Relaxed crystal structures

KOCN (Ima2), relaxed in PBE0:
{"group": "Ima2", "cell": {"a": 7.102, "b": 6.08, "c": 6.16}, "sites": [["K", "4a", 0, 0, 0], ["C", "4b", 0.25, 0.0043, 0.4907], ["O", "4b", 0.25, 0.6369, 0.1299], ["N", "4b", 0.25, 0.1407, 0.3541]]}

KSCN (Pnma), relaxed in r2SCAN:
{"group": "Pnma", "cell": {"a": 15.098, "b": 4.557, "c": 5.984}, "sites": [["K", "4c", 0.1077, 0.25, 0.1024], ["C", "4c", 0.3785, 0.25, 0.1629], ["N", "4c", 0.4241, 0.25, 0.3228], ["S", "4c", 0.3151, 0.25, 0.942]]}
